Relaxed surfaces of Y7Ag3 (P63mc)

Miller indices refer to the conventional cell with roughly a = 10.1 Å, c = 6.5 Å. A slab's termination, or an adsorbate's site, needn't be the most stable one. Unless it was free, the lattice is the bulk crystal's, which may come from another functional.

A (10-10) slab (12 Ag and 28 Y atoms, net moment 11.9 μB), relaxed in r2SCAN:
40
Lattice="6.4554 0 0 0 10.1477 0 0 0 31.5273" pbc="T T F"
Y 3.444 0 7.891
Y 5.37 3.111 8.288
Y 5.37 7.037 8.288
Ag 1.784 2.258 8.627
Ag 1.784 7.889 8.627
Y 2.182 5.074 9.284
Y 0.077 0 9.835
Ag 4.97 5.074 10.353
Y 3.523 1.916 11.007
Y 3.523 8.231 11.007
Y 0.273 3.115 11.711
Y 0.273 7.032 11.711
Ag 1.74 0 12.365
Y 3.312 5.074 12.826
Y 5.466 0 13.561
Ag 5.001 2.927 14.085
Ag 5.001 7.221 14.085
Y 2.246 1.91 14.649
Y 2.246 8.237 14.649
Y 0.298 5.074 15.112
Y 3.526 5.074 16.415
Y 5.473 1.91 16.878
Y 5.473 8.237 16.878
Ag 1.773 2.927 17.443
Ag 1.773 7.221 17.443
Y 2.238 0 17.967
Y 0.084 5.074 18.701
Ag 4.967 0 19.162
Y 3.501 3.115 19.816
Y 3.501 7.032 19.816
Y 0.295 1.916 20.52
Y 0.295 8.231 20.52
Ag 1.743 5.074 21.174
Y 3.305 0 21.692
Y 5.41 5.074 22.243
Ag 5.011 2.258 22.901
Ag 5.011 7.889 22.901
Y 2.142 3.111 23.239
Y 2.142 7.037 23.239
Y 0.216 0 23.636

A (10-11) slab (12 Ag and 28 Y atoms, net moment 9.2 μB), relaxed in r2SCAN with the first 17 atoms held:
40
Lattice="10.1477 0 0 5.0738 10.9043 0 0 0 24.3111" pbc="T T F"
Ag 7.998 6.761 10.648
Ag 12.298 6.761 10.648
Ag 2.924 0.488 11.251
Ag 7.224 0.488 11.251
Y 10.148 1.19 11.303
Y 3.121 3.433 11.259
Y 7.027 3.433 11.259
Y 5.074 6.601 11.333
Y 10.148 8.614 11.458
Ag 10.148 3.759 12.853
Y 5.074 0.707 13.261
Y 6.999 9.407 13.277
Y 13.296 9.407 13.277
Y 8.195 5.888 13.461
Y 12.1 5.888 13.461
Ag 5.074 7.311 14.249
Y 5.074 4.309 14.355
Ag 5.074 10.634 7.533
Y 10.148 7.777 8.139
Y 1.857 1.951 8.332
Y 8.291 1.951 8.332
Y 3.181 5.585 8.333
Y 6.967 5.585 8.333
Ag 5.074 3.385 8.902
Y 5.074 0.408 9.196
Y 7.011 9.291 9.452
Y 13.284 9.291 9.452
Y 10.148 4.697 10.002
Y 1.966 2.084 14.426
Y 8.182 2.084 14.426
Y 10.148 8.474 15.155
Ag 8.057 10.429 15.882
Ag 12.239 10.429 15.882
Y 10.148 4.749 16.157
Y 5.074 10.398 16.248
Ag 2.994 4.167 16.376
Ag 7.154 4.167 16.376
Y 6.956 7.282 16.418
Y 13.339 7.282 16.418
Y 5.074 1.627 16.62

A (11-20) slab (18 Ag and 42 Y atoms, net moment 17.1 μB), relaxed in r2SCAN with the first 20 atoms held:
60
Lattice="6.4554 0 0 0 17.5763 0 0 0 28.5964" pbc="T T F"
Y 2.212 7.677 12.724
Y 5.44 9.9 12.724
Y 3.504 4.057 12.752
Y 0.277 13.519 12.752
Ag 1.754 1.688 12.949
Ag 4.982 15.888 12.949
Ag 4.982 7.1 13.722
Ag 1.754 10.476 13.722
Y 5.44 1.111 13.947
Y 0.277 4.731 13.92
Y 3.504 12.845 13.92
Y 2.212 16.465 13.947
Y 2.212 2.223 15.873
Ag 4.982 3.376 15.873
Y 3.291 5.859 15.873
Y 0.277 8.114 15.873
Y 3.504 9.463 15.873
Y 0.063 11.718 15.873
Ag 1.754 14.2 15.873
Y 5.44 15.353 15.873
Y 0.444 4.606 7.79
Y 3.672 12.971 7.79
Y 5.338 1.144 7.888
Y 2.11 16.433 7.888
Ag 5.105 6.994 7.965
Ag 1.877 10.583 7.965
Ag 1.825 1.765 8.46
Ag 5.053 15.811 8.46
Y 3.673 4.131 8.904
Y 0.446 13.445 8.904
Y 2.263 7.683 9.009
Y 5.491 9.893 9.009
Y 3.44 0.722 10.758
Y 0.104 2.888 10.75
Ag 1.789 5.38 10.754
Y 5.49 6.603 10.83
Y 2.262 10.973 10.83
Ag 5.016 12.197 10.754
Y 3.332 14.688 10.75
Y 0.212 16.854 10.758
Y 5.484 1.13 17.797
Y 2.256 16.446 17.797
Y 0.26 4.706 17.884
Y 3.487 12.87 17.884
Ag 4.968 7.103 17.998
Ag 1.74 10.473 17.998
Ag 1.788 1.667 18.804
Ag 5.016 15.909 18.804
Y 2.151 7.689 18.934
Y 5.379 9.887 18.934
Y 3.545 3.992 19.009
Y 0.317 13.584 19.009
Y 5.37 6.484 20.749
Y 2.143 11.092 20.749
Y 3.589 0.665 20.823
Y 0.362 16.911 20.823
Y 0.156 2.931 20.855
Ag 1.901 5.504 20.934
Ag 5.129 12.072 20.934
Y 3.384 14.646 20.855

A (0001) slab (12 Ag and 28 Y atoms, net moment 17 μB), relaxed in r2SCAN with the first 20 atoms held:
40
Lattice="10.1477 0 0 -5.0738 8.7882 0 0 0 26.7333" pbc="T T F"
Ag 0 3.376 10.878
Ag -2.15 7.1 10.878
Ag 2.15 7.1 10.878
Y 1.925 1.111 11.335
Y 8.223 1.111 11.335
Y 5.074 6.565 11.335
Y 5.074 2.929 12.414
Y -1.953 4.731 12.628
Y 1.953 4.731 12.628
Y 0 8.114 12.628
Ag 2.924 1.688 14.105
Ag 7.224 1.688 14.105
Ag 5.074 5.412 14.105
Y 0 2.223 14.563
Y -3.149 7.677 14.563
Y 3.149 7.677 14.563
Y 0 5.859 15.642
Y 5.074 0.674 15.856
Y 3.121 4.057 15.856
Y 7.027 4.057 15.856
Ag 2.982 1.722 7.501
Ag 7.165 1.722 7.501
Ag 5.074 5.345 7.501
Y 0 2.126 8.276
Y -3.233 7.725 8.276
Y 3.233 7.725 8.276
Y 0 5.859 9.224
Y 5.074 0.725 9.381
Y 3.165 4.032 9.381
Y 6.983 4.032 9.381
Ag 0 3.395 17.335
Ag -2.134 7.091 17.335
Ag 2.134 7.091 17.335
Y 1.999 1.154 17.619
Y 8.149 1.154 17.619
Y 5.074 6.48 17.619
Y 5.074 2.929 18.566
Y -1.952 4.732 19.049
Y 1.952 4.732 19.049
Y 0 8.113 19.049

A (10-12) slab (24 Ag and 56 Y atoms, net moment 22.6 μB), relaxed in r2SCAN with the first 34 atoms held:
80
Lattice="10.1477 0 0 0 18.7243 0 0 0 26.9637" pbc="T T F"
Ag 2.924 1.077 11.262
Ag 7.224 1.077 11.262
Y 0 1.736 11.507
Y 3.149 10.055 11.89
Y 6.999 10.055 11.89
Y 3.121 13.899 11.855
Y 7.027 13.899 11.855
Y 3.121 3.904 12.088
Y 7.027 3.904 12.088
Y 0 12.134 12.276
Ag 2.15 7.27 12.426
Ag 7.998 7.27 12.426
Y 1.925 17.331 12.656
Y 8.223 17.331 12.656
Y 5.074 6.925 13.04
Ag 0 15.047 13.008
Y 5.074 0.729 13.254
Ag 0 3.774 13.71
Y 0 8.824 13.719
Ag 2.15 11.551 14.292
Ag 7.998 11.551 14.292
Y 5.074 15.996 14.296
Y 5.074 12.211 14.537
Y 1.925 1.806 14.92
Y 8.223 1.806 14.92
Y 1.953 5.649 14.885
Y 8.195 5.649 14.885
Y 1.953 14.378 15.118
Y 8.195 14.378 15.118
Y 5.074 3.884 15.306
Ag 2.924 17.745 15.456
Ag 7.224 17.745 15.456
Y 3.149 9.081 15.686
Y 6.999 9.081 15.686
Ag 0 1.424 7.656
Y 0 6.548 7.776
Ag 2.042 9.048 8.142
Ag 8.105 9.048 8.142
Y 5.074 13.593 8.348
Y 5.074 9.949 8.645
Y 1.886 3.384 8.844
Y 8.262 3.384 8.844
Y 1.963 11.994 9.06
Y 8.184 11.994 9.06
Y 1.896 18.245 9.054
Y 8.251 18.245 9.054
Y 5.074 1.513 9.299
Ag 2.81 15.289 9.293
Ag 7.338 15.289 9.293
Ag 5.074 4.446 9.815
Y 3.196 6.855 9.771
Y 6.952 6.855 9.771
Y 0 8.994 10.204
Y 0 15.227 10.155
Y 5.074 16.894 10.602
Ag 5.074 11.995 10.732
Y 0 5.505 11.131
Y 0 17.368 15.962
Ag 5.074 6.804 16.087
Y 0 11.179 16.341
Ag 5.074 14.354 16.721
Y 5.074 0.577 16.79
Y 0 7.627 17.138
Ag 2.917 3.379 17.313
Ag 7.231 3.379 17.313
Y 0 3.953 17.429
Y 3.21 12.271 17.689
Y 6.937 12.271 17.689
Y 3.046 16.154 17.908
Y 7.102 16.154 17.908
Y 3.133 6.244 18.188
Y 7.015 6.244 18.188
Y 0 14.217 18.164
Y 1.83 0.882 18.35
Y 8.318 0.882 18.35
Ag 2.034 9.484 18.394
Ag 8.113 9.484 18.394
Y 5.074 9.283 18.704
Ag 0 17.154 18.878
Y 5.074 3.131 19.142

A (30-31) slab (24 Ag and 56 Y atoms, net moment 19.3 μB), relaxed in r2SCAN with the first 35 atoms held:
80
Lattice="10.1477 0 0 5.0738 21.2669 0 0 0 25.2028" pbc="T T F"
Y 3.121 7.807 10.713
Y 7.027 7.807 10.713
Y 10.148 18.301 11.02
Y 5.074 0.531 11.125
Ag 7.998 16.288 11.22
Ag 12.298 16.288 11.22
Y 8.195 11.025 11.433
Y 12.1 11.025 11.433
Ag 5.074 12.652 11.423
Y 1.925 2.473 11.527
Y 8.223 2.473 11.527
Y 10.148 14.235 11.651
Y 10.148 5.872 11.849
Ag 10.148 8.871 11.943
Y 5.074 16.484 11.896
Ag 2.924 5.234 12.147
Ag 7.224 5.234 12.147
Y 6.999 19.882 12.218
Y 13.296 19.882 12.218
Y 5.074 10.086 12.985
Y 7.027 13.685 13.381
Y 13.269 13.685 13.381
Y 5.074 2.912 13.688
Y 5.074 6.409 13.793
Ag 2.924 0.9 13.887
Ag 7.224 0.9 13.887
Y 8.195 16.903 14.1
Y 12.1 16.903 14.1
Ag 5.074 18.53 14.091
Y 8.223 8.352 14.195
Y 12.073 8.352 14.195
Y 10.148 20.114 14.319
Y 10.148 11.75 14.516
Y 10.148 1.096 14.564
Ag 10.148 14.749 14.611
Y 10.141 19.614 7.83
Y 3.122 1.832 8.193
Y 7.017 1.831 8.191
Y 10.177 15.917 8.473
Ag 5.071 6.683 8.634
Ag 12.4 10.244 8.634
Ag 7.89 10.265 8.627
Y 10.143 12.282 8.654
Y 1.961 5.163 8.828
Y 8.182 5.154 8.835
Y 7.066 17.882 9.017
Y 13.2 17.867 9.002
Ag 10.15 2.983 9.053
Y 10.143 8.342 9.113
Y 5.07 10.601 9.348
Y 10.149 0.104 9.432
Ag 7.955 20.599 9.497
Ag 12.346 20.604 9.504
Y 7.016 14.008 9.63
Y 13.224 14.001 9.606
Y 5.071 4.188 10.328
Y 1.924 4.533 14.799
Y 8.219 4.533 14.798
Ag 3.001 11.142 14.893
Ag 7.147 11.14 14.894
Y 5.073 15.857 15.491
Y 7.058 19.623 15.983
Y 13.261 19.627 16.003
Y 5.07 8.798 16.307
Y 7.077 1.713 16.641
Ag 2.895 6.882 16.584
Ag 7.245 6.878 16.579
Y 5.077 12.267 16.648
Y 3.074 1.715 16.656
Y 8.265 14.017 16.713
Y 12.037 14.011 16.71
Ag 10.143 3.256 16.78
Y 5.065 4.791 16.817
Y 10.146 6.886 17.014
Y 10.145 17.475 17.006
Ag 7.228 16.827 17.248
Ag 10.13 20.609 17.15
Y 8.352 10.157 17.316
Y 11.938 10.158 17.309
Ag 13.067 16.826 17.253

A (20-21) slab (18 Ag and 42 Y atoms, net moment 13.1 μB), relaxed in r2SCAN with the first 22 atoms held:
60
Lattice="10.1477 0 0 5.0738 15.6179 0 0 0 26.217" pbc="T T F"
Y 5.074 4.369 11.282
Y 5.074 10.859 11.302
Y 5.074 0.608 11.45
Y 1.925 2.454 12.178
Y 8.223 2.454 12.178
Y 6.999 14.153 12.2
Y 13.296 14.153 12.2
Y 3.121 7.848 12.287
Y 7.027 7.848 12.287
Y 10.148 5.747 13.076
Ag 2.924 5.068 13.26
Ag 7.224 5.068 13.26
Y 8.195 10.896 13.545
Y 12.1 10.896 13.545
Ag 10.148 8.686 13.681
Ag 5.074 12.5 13.814
Ag 2.924 0.5 14.235
Ag 7.224 0.5 14.235
Y 10.148 14.022 14.309
Y 5.074 2.517 14.382
Y 10.148 0.578 14.935
Y 5.074 9.705 14.915
Y 10.148 14.647 7.799
Y 10.148 10.906 7.889
Y 7.078 12.678 8.696
Y 13.218 12.678 8.696
Y 3.124 2.358 8.777
Y 7.024 2.358 8.777
Y 3.18 8.964 8.79
Y 6.968 8.964 8.79
Ag 7.957 15.292 9.626
Ag 12.338 15.292 9.626
Y 10.148 0.432 9.709
Ag 10.148 3.31 9.784
Y 1.931 5.525 10
Y 8.217 5.525 10
Ag 5.074 7.062 10.035
Y 10.148 8.614 10.689
Ag 8.063 10.766 10.653
Ag 12.232 10.766 10.653
Y 10.148 12.825 10.692
Y 5.074 5.991 15.163
Y 1.915 3.804 15.669
Y 8.233 3.804 15.669
Y 8.241 7.674 15.71
Y 12.055 7.674 15.71
Y 7.037 13.15 15.928
Y 13.259 13.15 15.928
Y 10.148 10.897 16.543
Ag 7.147 10.224 16.885
Ag 13.148 10.224 16.885
Y 3.089 0.766 17.102
Y 7.059 0.766 17.102
Ag 10.148 13.951 17.19
Ag 10.148 2.279 17.467
Ag 3.001 5.775 17.716
Ag 7.146 5.775 17.716
Y 5.074 3.691 17.784
Y 5.074 8.008 17.942
Y 10.148 5.48 18.084

A (21-31) slab (24 Ag and 56 Y atoms, net moment 24.9 μB), relaxed in r2SCAN with the first 32 atoms held:
80
Lattice="12.027 0 0 2.6487 16.2064 0 0 0 26.8053" pbc="T T F"
Ag 10.502 1.647 11.204
Y 12.977 10.786 11.607
Y 3.028 7.615 11.724
Y 6.384 9.638 11.707
Y 4.445 12.956 11.666
Y 9.627 4.407 11.779
Ag 7.871 12.227 12.005
Y 7.78 0.744 12.099
Y 1.295 4.122 12.115
Y 11.359 7.426 12.122
Y 7.163 15.083 12.236
Ag 6.873 3.586 12.456
Ag 3.672 10.342 12.798
Y 13.177 14.718 12.802
Ag 2.674 1.701 13.248
Y 9.741 10.455 13.557
Y 8.009 6.962 13.948
Y 4.652 4.939 13.965
Ag 12.071 12.281 14.049
Y 11.275 1.692 14.053
Ag 1.94 6.223 14.158
Y 5.261 1.326 14.619
Y 4.415 15.362 14.56
Y 13.092 8.983 14.733
Y 6.493 12.192 14.678
Y 9.849 14.214 14.66
Ag 8.687 0.597 14.959
Y 11.245 5.321 15.053
Y 4.76 8.698 15.069
Y 2.797 12.003 15.076
Y 7.979 3.453 15.189
Ag 10.338 8.162 15.409
Y 2.778 1.464 8.068
Y 12.5 12.022 8.223
Ag 5.224 3.112 8.301
Y 6.805 8.699 8.276
Ag 9.794 13.186 8.255
Y 3.749 14.069 8.27
Y 9.529 6.249 8.782
Y 12.999 8.365 8.77
Y 8.789 16.057 8.832
Y 11.691 3.086 8.964
Y 2.882 5.021 8.95
Ag 4.173 7.677 9.024
Y 8.005 2.8 9.225
Y 6.965 12.346 9.208
Y 12.495 15.744 9.236
Y 3.718 10.535 9.281
Ag 6.086 15.231 9.507
Y 9.695 10.057 9.793
Ag 12.223 5.809 9.855
Ag 13.896 13.381 10.324
Y 6.221 5.858 10.562
Y 4.549 2.375 11.035
Y 1.179 0.363 11.067
Ag 8.549 7.684 11.093
Y 10.422 13.317 11.056
Y 1.972 3.002 15.82
Ag 7.129 14.91 15.751
Ag 6.159 6.29 16.232
Y 13.145 14.969 16.37
Y 8.138 9.52 16.693
Y 11.374 11.529 16.763
Y 2.687 6.362 16.97
Ag 0.882 0.4 17.073
Ag 5.492 10.798 17.259
Y 5.227 3.765 17.389
Y 7.209 0.398 17.476
Y 10.675 2.365 17.475
Y 8.765 5.961 17.497
Y 4.53 13.544 17.678
Ag 11.992 5.116 17.842
Y 2.654 9.935 17.816
Y 8.148 13.13 17.825
Y 3.726 0.295 18.015
Y 11.468 8.186 18.03
Ag 13.663 12.712 18.298
Ag 7.952 3.165 18.421
Y 5.549 7.924 18.488
Ag 9.631 10.528 19.01

A (11-21) slab (18 Ag and 42 Y atoms, net moment 19.1 μB), relaxed in r2SCAN with the first 23 atoms held:
60
Lattice="12.027 0 0 -0.8162 11.9992 0 0 0 27.4656" pbc="T T F"
Ag 0.942 3.48 11.533
Y 8.933 7.933 11.639
Ag 8.769 1.458 11.837
Ag 6.221 9.131 12.141
Y 0.263 9.898 12.12
Y 0.233 6.192 12.46
Y 2.811 1.381 12.601
Y 3.499 8.036 12.787
Y 6.247 5.698 12.919
Y 5.346 11.664 13.378
Ag 5.141 3.03 13.528
Y 9.041 11.305 13.634
Ag 2.592 10.702 13.832
Y 11.59 2.788 14.115
Ag 10.42 8.68 14.136
Y 7.894 2.507 14.454
Y 2.92 4.753 14.596
Y 9.512 5.89 14.781
Y 6.994 8.473 14.913
Y 0.98 7.979 15.373
Ag 4.406 7.189 15.522
Y 0.371 11.642 15.628
Ag 0.207 5.167 15.826
Y 5.642 4.23 7.878
Ag 2.885 5.241 8.106
Y 8.847 6.055 8.355
Y 8.873 2.419 8.53
Y 0.044 4.356 8.91
Y 10.509 9.773 8.948
Y 2.765 1.877 8.958
Y 1.835 7.95 9.339
Ag 0.949 11.16 9.534
Y 5.583 7.535 9.712
Ag 11.155 7.046 9.833
Ag 6.976 4.96 10.236
Y 7.409 11.086 10.31
Y 3.643 10.788 10.476
Y 11.54 1.018 10.708
Y 6.02 2.168 10.801
Y 3.496 4.744 10.856
Y 9.585 4.233 11.358
Ag 10.522 0.889 16.124
Y 4.456 1.559 16.057
Y 6.198 5.028 16.48
Y 3.726 9.931 16.494
Y 7.028 11.707 16.695
Y 9.736 9.336 16.961
Y 9.633 3.387 17.364
Y 1.268 3.008 17.455
Ag 8.619 6.502 17.517
Ag 6.82 2.255 17.742
Y 2.931 6.465 17.927
Ag 2.571 0.333 18.218
Y 11.478 6.202 18.409
Y 6.419 8.375 18.393
Y 0.959 9.523 18.599
Y 11.377 0.255 18.759
Y 4.627 11.842 19.217
Ag 7.81 10.904 19.315
Ag 3.731 8.969 19.517

A (21-30) slab (24 Ag and 56 Y atoms, net moment 21.2 μB), relaxed in r2SCAN:
80
Lattice="6.4554 0 0 0 26.8483 0 0 0 28.3234" pbc="T T F"
Ag 1.931 1.428 7.951
Y 5.35 14.893 8.043
Ag 1.863 13.954 8.055
Y 0.374 4.202 8.41
Ag 5.032 24.654 8.474
Y 0.416 22.331 8.595
Y 0.136 11.422 8.699
Y 5.458 0.765 9.076
Y 3.507 9.256 9.103
Y 5.373 18.792 9.223
Y 0.261 7.85 9.447
Y 2.143 25.471 9.371
Y 2.086 16.549 9.523
Ag 1.777 19.594 9.708
Y 3.346 5.694 9.83
Y 3.602 22.003 9.849
Y 3.48 12.874 10.238
Ag 4.995 3.288 10.414
Ag 4.893 16.192 10.512
Y 2.195 2.146 10.694
Ag 1.755 10.609 10.953
Y 0.199 13.842 11.246
Y 5.441 24.736 11.367
Ag 1.744 23.544 11.519
Ag 4.985 7.326 11.685
Y 0.079 21.08 11.784
Y 0.352 4.997 11.962
Y 5.406 10.293 12.011
Y 3.398 18.939 12.148
Y 2.198 8.092 12.481
Y 0.197 17.532 12.461
Y 5.416 1.397 12.734
Y 3.269 15.33 12.876
Y 2.171 26.13 13.091
Y 3.539 4.571 13.239
Ag 4.967 12.902 13.466
Ag 1.72 2.235 13.591
Y 2.196 11.761 13.664
Y 3.519 22.628 13.661
Ag 1.715 20.321 14.143
Ag 4.942 25.705 14.18
Y 5.424 7.416 14.659
Ag 4.947 16.942 14.732
Y 0.292 23.398 14.663
Ag 1.739 6.275 14.858
Y 0.312 14.607 15.084
Y 5.399 19.895 15.232
Y 0.041 3.847 15.447
Y 2.188 17.78 15.59
Y 5.426 11.086 15.842
Y 3.425 1.645 15.863
Y 0.17 0.238 16.176
Y 2.178 8.884 16.313
Y 3.579 14.181 16.361
Y 3.306 24.945 16.539
Ag 1.758 11.851 16.638
Ag 4.972 22.482 16.804
Y 2.214 21.289 16.957
Y 3.427 5.335 17.078
Ag 4.982 8.568 17.37
Y 5.422 17.032 17.629
Ag 1.665 2.986 17.812
Ag 1.767 15.889 17.91
Y 0.252 6.303 18.085
Y 0.119 13.483 18.493
Y 0.374 24.023 18.474
Ag 5.005 26.432 18.616
Y 5.314 2.629 18.8
Y 3.489 11.328 18.876
Y 5.371 20.554 18.952
Y 2.146 0.385 19.1
Y 0.279 9.921 19.22
Y 2.23 18.413 19.248
Y 3.364 7.756 19.624
Y 3.644 23.695 19.728
Ag 1.804 21.372 19.849
Y 3.602 14.976 19.913
Y 2.122 4.285 20.28
Ag 5.09 5.223 20.268
Ag 5.158 17.749 20.373

A (11-22) slab (24 Ag and 56 Y atoms, net moment 20.2 μB), relaxed in r2SCAN with the first 32 atoms held:
80
Lattice="12.027 0 0 0 17.5763 0 0 0 26.8205" pbc="T T F"
Ag 3.408 1.688 11.726
Ag 9.422 7.1 11.726
Y 0.034 11.718 11.868
Y 6.047 14.647 11.868
Y 6.162 0.674 12.049
Y 9.857 1.111 11.991
Y 3.844 7.677 11.991
Y 0.149 8.114 12.049
Ag 2.756 10.476 12.141
Ag 8.769 15.888 12.141
Y 8.825 9.9 12.648
Y 2.811 16.465 12.648
Y 4.514 4.057 13.097
Y 10.528 4.731 13.097
Ag 6.955 12.164 13.295
Ag 0.942 14.2 13.295
Y 1.187 2.223 13.681
Y 7.201 6.565 13.681
Y 3.529 12.845 13.724
Y 9.542 13.519 13.724
Ag 11.154 10.476 14.449
Ag 5.141 15.888 14.449
Y 7.78 2.929 14.592
Y 1.766 5.859 14.592
Y 5.576 9.9 14.715
Y 11.59 16.465 14.715
Y 1.881 9.463 14.772
Y 7.894 16.902 14.772
Ag 10.502 1.688 14.864
Ag 4.488 7.1 14.864
Y 4.544 1.111 15.371
Y 10.557 7.677 15.371
Y 0.939 3.984 7.772
Y 6.952 4.804 7.772
Y 9.747 2.278 8.505
Y 3.734 6.51 8.505
Ag 7.536 10.428 8.905
Ag 1.522 15.936 8.905
Ag 6.904 1.676 9.221
Y 4.202 2.954 9.178
Y 10.216 5.835 9.178
Ag 0.89 7.112 9.221
Y 10.335 9.474 9.386
Y 4.321 16.891 9.386
Y 2.125 9.755 9.508
Y 8.139 16.61 9.508
Y 1.078 1.161 10.016
Y 7.091 7.628 10.016
Y 8.771 12.754 10.37
Y 2.758 13.61 10.37
Ag 11.232 3.426 10.597
Ag 5.218 5.362 10.597
Y 7.79 4.033 10.946
Y 1.777 4.755 10.946
Y 5.495 10.956 11.077
Y 11.509 15.409 11.077
Y 0.176 12.879 15.855
Y 6.19 13.486 15.855
Ag 2.612 3.499 16.087
Ag 8.626 5.289 16.087
Y 8.8 11.033 16.269
Y 2.786 15.332 16.269
Y 11.408 4.063 16.537
Y 5.394 4.725 16.537
Ag 6.864 1.781 17.126
Ag 0.85 7.008 17.126
Y 1.301 1.04 17.153
Y 7.314 7.748 17.153
Y 3.364 11.724 17.272
Y 9.377 14.64 17.272
Y 9.733 0.724 17.445
Y 3.719 8.064 17.445
Ag 5.973 10.366 17.584
Ag 11.986 15.999 17.584
Y 0.09 9.967 17.792
Y 6.103 16.397 17.792
Ag 10.208 12.205 18.642
Ag 4.194 14.159 18.642
Y 6.924 12.704 19.034
Y 0.911 13.661 19.034
